Relaxed structures from a DFT study of Ag on Mo's site at the 1/2⟨111⟩ 71° mixed dislocation in Mo (Im-3m)

They can include metastable forms and reference structures, such as a clean host or a free molecule. Learned potentials proposed many of the starting structures, and made any amorphous part.

The defect in the perfect supercell (AgMo215), relaxed in PBEsol with the first 36 atoms held:
216
Lattice="20.444 0 -0.9035 11.4997 19.9182 0 0 0 8.1315" pbc="T T T"
Mo 7.667 8.853 0
Mo 11.5 11.066 0
Mo 23 13.279 0
Mo 19.166 15.492 0
Mo 10.222 8.853 0.904
Mo 6.389 11.066 0.904
Mo 17.889 13.279 0.904
Mo 21.722 15.492 0.904
Mo 8.944 6.639 1.807
Mo 8.944 11.066 1.807
Mo 20.444 13.279 1.807
Mo 20.444 17.705 1.807
Mo 7.667 8.853 2.711
Mo 11.5 11.066 2.711
Mo 23 13.279 2.711
Mo 19.166 15.492 2.711
Mo 10.222 8.853 3.614
Mo 6.389 11.066 3.614
Mo 17.889 13.279 3.614
Mo 21.722 15.492 3.614
Mo 8.944 6.639 4.518
Mo 8.944 11.066 4.518
Mo 20.444 13.279 4.518
Mo 20.444 17.705 4.518
Mo 7.667 8.853 5.421
Mo 11.5 11.066 5.421
Mo 23 13.279 5.421
Mo 19.166 15.492 5.421
Mo 10.222 8.853 6.325
Mo 6.389 11.066 6.325
Mo 17.889 13.279 6.325
Mo 21.722 15.492 6.325
Mo 8.944 6.639 7.228
Mo 8.944 11.066 7.228
Mo 20.444 13.279 7.228
Mo 20.444 17.705 7.228
Mo 7.666 0 0.001
Mo 3.838 2.214 -0.006
Mo 11.501 2.213 -0.001
Ag 19.166 2.213 0
Mo 7.666 4.426 0.001
Mo 15.328 4.43 0.001
Mo 3.832 6.64 0.001
Mo 11.498 6.64 0.001
Mo 19.168 6.643 0
Mo 15.333 8.853 0.001
Mo 23.001 8.855 -0.002
Mo 19.167 11.065 0
Mo 7.666 13.279 0
Mo 15.334 13.276 0
Mo 11.499 15.494 0.001
Mo 26.832 15.49 0.002
Mo 15.332 17.706 0.001
Mo 22.999 17.706 0
Mo 26.827 19.915 0.001
Mo 10.222 0 0.903
Mo 6.388 2.213 0.905
Mo 14.051 2.213 0.91
Mo 2.561 4.429 0.903
Mo 10.223 4.426 0.903
Mo 17.858 4.479 0.925
Mo 6.389 6.639 0.904
Mo 14.057 6.639 0.903
Mo 21.723 6.644 0.907
Mo 17.89 8.851 0.903
Mo 14.055 11.069 0.904
Mo 21.722 11.066 0.904
Mo 10.222 13.279 0.903
Mo 25.555 13.278 0.903
Mo 14.055 15.492 0.903
Mo 10.22 17.702 0.904
Mo 17.89 17.705 0.903
Mo 25.556 17.705 0.903
Mo 14.06 19.915 0.903
Mo 29.358 19.869 0.924
Mo 5.109 0 1.806
Mo 12.778 0 1.809
Mo 20.427 0.03 1.789
Mo 1.336 2.214 1.827
Mo 8.948 2.213 1.807
Mo 16.64 2.213 1.791
Mo 5.109 4.427 1.806
Mo 12.777 4.426 1.809
Mo 20.43 4.4 1.789
Mo 16.605 6.649 1.811
Mo 5.112 8.853 1.807
Mo 12.776 8.855 1.808
Mo 20.445 8.853 1.807
Mo 16.61 11.066 1.808
Mo 24.278 11.067 1.808
Mo 12.777 13.278 1.808
Mo 8.944 15.493 1.807
Mo 16.61 15.492 1.806
Mo 24.276 15.491 1.808
Mo 12.779 17.701 1.811
Mo 28.103 17.695 1.811
Mo 7.669 0 2.711
Mo 15.328 0.001 2.714
Mo 3.843 2.214 2.713
Mo 11.498 2.213 2.711
Mo 7.669 4.425 2.711
Mo 15.329 4.425 2.715
Mo 3.833 6.641 2.71
Mo 11.501 6.64 2.711
Mo 19.17 6.644 2.713
Mo 15.331 8.855 2.714
Mo 23 8.854 2.71
Mo 19.167 11.065 2.71
Mo 7.666 13.278 2.711
Mo 15.333 13.28 2.711
Mo 11.5 15.494 2.712
Mo 26.831 15.49 2.714
Mo 15.333 17.704 2.711
Mo 23 17.705 2.711
Mo 19.161 2.212 2.762
Mo 10.221 -0.001 3.614
Mo 6.392 2.213 3.615
Mo 14.066 2.213 3.611
Mo 2.557 4.433 3.616
Mo 10.221 4.428 3.614
Mo 17.886 4.432 3.617
Mo 6.389 6.639 3.615
Mo 14.056 6.642 3.614
Mo 21.717 6.63 3.609
Mo 17.888 8.854 3.613
Mo 14.056 11.065 3.616
Mo 21.722 11.068 3.613
Mo 10.22 13.28 3.615
Mo 25.556 13.281 3.614
Mo 14.055 15.49 3.613
Mo 10.224 17.701 3.617
Mo 17.888 17.706 3.614
Mo 25.555 17.703 3.614
Mo 14.057 19.913 3.616
Mo 29.385 19.913 3.62
Mo 5.111 0.002 4.516
Mo 12.776 0.001 4.519
Mo 1.285 2.214 4.52
Mo 8.944 2.213 4.518
Mo 16.603 2.213 4.516
Mo 5.112 4.425 4.516
Mo 12.777 4.424 4.52
Mo 20.448 4.432 4.512
Mo 16.618 6.628 4.523
Mo 5.113 8.853 4.516
Mo 12.775 8.853 4.52
Mo 20.446 8.854 4.519
Mo 16.612 11.068 4.519
Mo 24.277 11.064 4.518
Mo 12.777 13.277 4.516
Mo 8.942 15.491 4.516
Mo 16.613 15.492 4.516
Mo 24.276 15.492 4.52
Mo 12.77 17.717 4.513
Mo 28.115 17.715 4.523
Mo 7.668 -0.001 5.422
Mo 3.822 2.214 5.424
Mo 11.496 2.213 5.42
Mo 19.172 2.215 5.369
Mo 7.667 4.427 5.422
Mo 15.332 4.432 5.419
Mo 3.834 6.641 5.422
Mo 11.5 6.639 5.421
Mo 19.165 6.644 5.418
Mo 15.334 8.854 5.422
Mo 23.001 8.855 5.418
Mo 19.168 11.064 5.421
Mo 7.667 13.277 5.423
Mo 15.332 13.279 5.42
Mo 11.501 15.491 5.422
Mo 26.832 15.491 5.422
Mo 15.332 17.703 5.422
Mo 23 17.706 5.421
Mo 11.502 19.913 5.418
Mo 26.831 19.912 5.419
Mo 2.56 0.002 6.321
Mo 10.22 0.001 6.324
Mo 17.903 0.026 6.343
Mo 6.39 2.213 6.325
Mo 14.046 2.213 6.322
Mo 21.693 2.214 6.341
Mo 2.561 4.426 6.322
Mo 10.22 4.426 6.324
Mo 17.906 4.397 6.343
Mo 6.388 6.64 6.325
Mo 14.055 6.64 6.325
Mo 21.729 6.65 6.321
Mo 17.889 8.851 6.324
Mo 14.056 11.065 6.325
Mo 21.723 11.067 6.324
Mo 10.222 13.28 6.325
Mo 25.555 13.278 6.324
Mo 14.057 15.49 6.322
Mo 10.219 17.7 6.322
Mo 17.887 17.705 6.324
Mo 25.555 17.704 6.325
Mo 5.111 0 7.227
Mo 12.78 0 7.229
Mo 8.941 2.213 7.229
Mo 16.552 2.213 7.208
Mo 5.111 4.426 7.227
Mo 12.78 4.426 7.229
Mo 20.474 4.476 7.209
Mo 16.609 6.644 7.224
Mo 5.113 8.854 7.228
Mo 12.778 8.853 7.229
Mo 20.445 8.851 7.228
Mo 16.611 11.067 7.228
Mo 24.278 11.067 7.229
Mo 12.778 13.279 7.228
Mo 8.943 15.492 7.229
Mo 16.612 15.489 7.228
Mo 24.277 15.492 7.228
Mo 12.783 17.695 7.225
Mo 28.109 17.701 7.225
Mo 11.53 19.866 8.111
